Relaxed surfaces of CdSc2S4 (Fd-3m)

Miller indices refer to the conventional cell with roughly a = 10.8 Å. A slab's termination, or an adsorbate's site, needn't be the most stable one. Unless it was free, the lattice is the bulk crystal's, which may come from another functional.

A (100) slab (8 Cd, 32 S and 16 Sc atoms), relaxed in r2SCAN+rVV10 with the first 26 atoms held:
56
Lattice="7.5916 0 0 0 15.1831 0 0 0 25.6361" pbc="T T F"
S 1.744 1.898 11.367
S 5.847 1.898 11.367
S 1.744 9.489 11.367
S 5.847 9.489 11.367
Sc 0 0 11.476
Sc 0 3.796 11.476
Sc 0 7.592 11.476
Sc 0 11.387 11.476
S 1.744 5.694 11.585
S 5.847 5.694 11.585
S 1.744 13.285 11.585
S 5.847 13.285 11.585
Cd 3.796 1.898 12.818
Cd 3.796 9.489 12.818
S 0 3.949 14.051
S 0 7.438 14.051
S 0 11.541 14.051
S 0 15.029 14.051
Sc 1.898 5.694 14.16
Sc 5.694 5.694 14.16
Sc 1.898 13.285 14.16
Sc 5.694 13.285 14.16
S 3.796 3.949 14.269
S 3.796 7.438 14.269
S 3.796 11.541 14.269
S 3.796 15.029 14.269
S 3.796 3.697 8.474
S 3.796 7.69 8.474
Cd 0 13.285 8.462
S 3.796 0.266 8.607
S 3.796 11.121 8.607
S 0 0.388 8.753
S 0 11 8.753
Sc 2.011 2.069 8.932
Sc 5.58 2.069 8.932
S 0 3.605 8.915
S 0 7.782 8.915
Sc 2.011 9.318 8.932
Sc 5.58 9.318 8.932
Cd 3.796 13.285 9.897
Cd 3.796 5.694 10.026
Cd 0 2.055 15.709
Cd 0 9.332 15.709
Sc 3.796 0.326 16.698
Sc 3.796 3.898 16.715
S 2.049 5.694 16.733
S 5.542 5.694 16.733
Sc 3.796 7.489 16.715
Sc 3.796 11.062 16.698
S 2.295 13.285 16.866
S 5.297 13.285 16.866
S 2.074 1.959 17.119
S 5.517 1.959 17.119
S 2.074 9.428 17.119
S 5.517 9.428 17.119
Cd 0 13.285 17.078

A (310) slab (14 Cd, 56 S and 28 Sc atoms), relaxed in r2SCAN+rVV10:
98
Lattice="10.7361 0 0 0 16.9752 0 0 0 26.9201" pbc="T T F"
S 3.037 7.234 7.273
S 7.654 6.887 7.567
S 0.33 0.759 7.977
Sc 5.441 7.408 8.064
S 5.105 9.867 8.251
S 5.074 0.928 8.458
S 0.042 9.426 8.544
Sc 2.512 9.342 8.596
Sc 2.534 1.074 8.687
Cd 1.931 5.695 8.799
S 8.097 12.132 9.032
S 7.866 3.438 9.107
Cd 4.895 12.239 9.192
S 2.405 11.806 9.311
S 2.845 3.431 9.366
Sc 5.462 3.198 9.456
Sc 10.566 11.788 9.459
Cd 9.567 1.647 9.7
Sc 8.024 5.839 9.744
S 10.556 14.278 9.804
S 5.406 5.801 9.959
S 10.62 5.952 10.15
Cd 7.005 10.151 10.065
S 5.517 14.424 10.132
Sc 8.143 14.342 10.283
Sc 5.354 16.942 10.766
Sc 10.635 8.409 10.874
S 2.54 8.567 10.939
S 7.953 16.824 10.877
S 2.744 0.115 10.956
S 8.096 8.214 11.024
S 0.06 10.866 11.741
Cd 1.146 15.23 11.656
S 5.226 2.361 11.758
Sc 2.607 2.548 11.843
Sc 2.632 11.034 11.805
S 0.048 2.58 11.877
Cd 4.085 6.756 11.875
S 5.242 11.099 11.857
S 8.123 5.221 12.428
Sc 10.655 5.042 12.61
Sc 5.313 13.599 12.614
S 2.518 4.96 12.651
S 2.743 13.456 12.66
S 7.888 13.742 12.667
S 5.456 16.056 13.225
S 10.598 7.54 13.322
Sc 8.041 16.262 13.41
Cd 6.806 3.395 13.46
Sc 8.041 7.504 13.51
Cd 9.328 11.883 13.46
S 10.598 16.226 13.598
S 5.456 7.709 13.695
Sc 10.655 1.748 14.311
S 2.518 1.83 14.269
S 7.888 10.023 14.253
Sc 5.313 10.167 14.307
S 2.743 10.309 14.261
S 8.123 1.569 14.493
Cd 4.085 0.034 15.045
S 0.048 4.21 15.043
Sc 2.607 4.242 15.077
Sc 2.632 12.731 15.115
S 5.242 12.666 15.064
S 5.226 4.429 15.162
S 0.06 12.899 15.18
Cd 1.146 8.536 15.264
S 8.096 15.551 15.897
S 2.744 6.675 15.964
S 7.953 6.941 16.043
S 2.54 15.198 15.981
Sc 10.635 15.356 16.046
Sc 5.354 6.824 16.154
Sc 8.143 9.424 16.638
S 10.62 0.838 16.771
S 5.517 9.341 16.788
Cd 7.005 13.614 16.855
S 5.406 0.989 16.961
S 10.556 9.487 17.116
Sc 8.024 0.951 17.176
Cd 9.567 5.143 17.221
Sc 5.462 3.592 17.464
Sc 10.566 11.978 17.461
S 2.845 3.359 17.554
S 2.405 11.96 17.609
Cd 4.895 11.526 17.728
S 7.866 3.352 17.813
S 8.097 11.633 17.889
Cd 1.931 1.095 18.121
Sc 2.534 5.716 18.233
Sc 2.512 14.423 18.324
S 0.042 14.339 18.376
S 5.074 5.863 18.463
S 5.105 13.899 18.669
S 0.33 6.031 18.943
Sc 5.441 16.357 18.856
S 7.654 16.878 19.353
S 3.037 16.531 19.647

A (100) slab (4 Cd, 16 S and 8 Sc atoms), relaxed in r2SCAN+rVV10 with the first 14 atoms held:
28
Lattice="7.5916 0 0 0 7.5916 0 0 0 24.4028" pbc="T T F"
S 0.154 0 10.134
S 3.642 0 10.134
Sc 1.898 1.898 10.243
Sc 1.898 5.694 10.243
S 0.154 3.796 10.351
S 3.642 3.796 10.351
Cd 5.694 0 11.585
S 1.898 2.052 12.818
S 1.898 5.54 12.818
Sc 0 3.796 12.927
Sc 3.796 3.796 12.927
S 5.694 2.052 13.035
S 5.694 5.54 13.035
Cd 1.898 0 14.269
S 5.694 1.637 7.352
S 5.694 5.955 7.352
Sc 0.01 0 7.676
Sc 3.786 0 7.676
S 1.898 1.743 7.751
S 1.898 5.849 7.751
Cd 5.694 3.796 8.53
Sc 5.694 1.689 15.434
Sc 5.694 5.903 15.434
Cd 1.898 3.796 15.648
S 4.2 3.796 15.751
S 7.187 3.796 15.751
S 3.932 0 15.85
S 7.455 0 15.85

A (311) slab (8 Cd, 32 S and 16 Sc atoms), relaxed in r2SCAN+rVV10 with the first 22 atoms held:
56
Lattice="7.5916 0 0 -3.7958 12.5892 0 0 0 27.8482" pbc="T T F"
Sc 1.898 2.861 11.595
Sc 0 9.156 11.595
Sc 3.796 9.156 11.595
Cd 5.694 0.572 11.999
S -1.898 10.78 12.24
S 1.898 10.687 12.437
S 0.154 4.532 12.502
S 3.642 4.532 12.502
Sc 1.898 6.295 13.213
S 0.154 8.058 13.924
S 3.642 8.058 13.924
S 1.898 1.902 13.99
S 5.694 1.809 14.186
Cd -1.898 12.017 14.427
Sc 0 3.433 14.832
Sc 3.796 3.433 14.832
Sc 1.898 9.728 14.832
Cd -1.898 7.439 15.236
S 1.898 5.057 15.477
S 5.694 4.965 15.674
S 0.154 11.398 15.739
S 3.642 11.398 15.739
S 4.205 7.116 7.157
S 5.702 0.962 7.271
S 1.889 0.721 7.721
Cd 1.764 11.435 8.404
Sc -0.032 2.218 8.487
Sc 3.822 2.189 8.486
Sc -2.172 8.559 8.537
S 5.679 3.878 8.868
Cd 2.889 6.182 8.959
S 1.931 3.855 9.134
S -0.215 10.131 9.111
S 3.84 10.307 9.25
Sc -1.901 12.012 9.882
S 0.159 1.148 10.705
S 3.639 1.113 10.706
S -1.93 7.554 10.762
S 1.9 7.519 10.889
Cd 5.716 4.946 11.104
Sc 5.637 0.525 16.563
S -0.163 2.31 17.134
S 3.935 2.38 17.199
S 1.996 8.723 17.194
S -1.894 8.706 17.379
Cd 2.174 6.249 17.822
Cd 1.889 1.166 17.953
Sc 5.741 4.107 18.001
Sc 3.791 10.428 17.985
Sc 0.059 10.232 18.312
S 1.951 11.918 18.74
S 0.087 5.329 18.918
S -1.928 11.663 19.112
S 4.222 5.67 19.166
Sc -1.373 7.228 19.318
S -0.051 8.896 20.324

A (111) slab (8 Cd, 32 S and 16 Sc atoms), relaxed in r2SCAN+rVV10:
56
Lattice="7.5916 0 0 0 13.149 0 0 0 27.297" pbc="T T F"
Sc 5.694 3.229 7.921
S 1.898 7.859 8.91
S 0.265 10.876 8.916
S 3.53 10.876 8.916
S 3.896 4.266 8.987
S 7.491 4.266 8.987
S 5.694 1.183 9.054
S 5.694 7.636 9.123
S 1.898 1.136 9.196
Cd 5.694 11.741 9.325
Cd 1.898 5.651 9.833
Sc 0.028 8.803 10.324
Sc 3.768 8.803 10.324
Sc 1.898 12.026 10.431
Sc 5.694 5.611 10.522
Sc 0.086 2.095 10.603
Sc 3.71 2.095 10.603
S 5.694 3.305 11.793
S 1.898 9.84 11.816
S 3.9 6.644 11.989
S 7.488 6.644 11.989
S 5.694 9.698 11.968
S 0.141 0.063 12.088
S 3.655 0.063 12.088
S 1.898 3.166 12.058
Cd 5.694 11.989 13.026
Cd 1.898 5.516 13.08
Sc 5.694 7.747 13.579
Sc 1.898 1.019 13.718
Cd 5.694 3.25 14.217
Cd 1.898 9.926 14.271
S 5.694 5.6 15.239
S 3.936 8.703 15.209
S 7.451 8.703 15.209
S 0.104 2.122 15.308
S 3.692 2.122 15.308
S 1.898 12.216 15.329
S 1.898 5.46 15.504
S 5.694 12.075 15.481
Sc 3.882 6.671 16.694
Sc 7.505 6.671 16.694
Sc 1.898 3.155 16.775
Sc 5.694 9.889 16.866
Sc 3.823 13.112 16.973
Sc 7.564 13.112 16.973
Cd 5.694 3.115 17.464
Cd 1.898 10.174 17.972
S 5.694 7.63 18.101
S 1.898 1.13 18.174
S 1.898 7.582 18.243
S 0.1 4.5 18.31
S 3.696 4.5 18.31
S 5.694 0.907 18.387
S 4.061 11.039 18.38
S 7.326 11.039 18.38
Sc 1.898 5.537 19.376
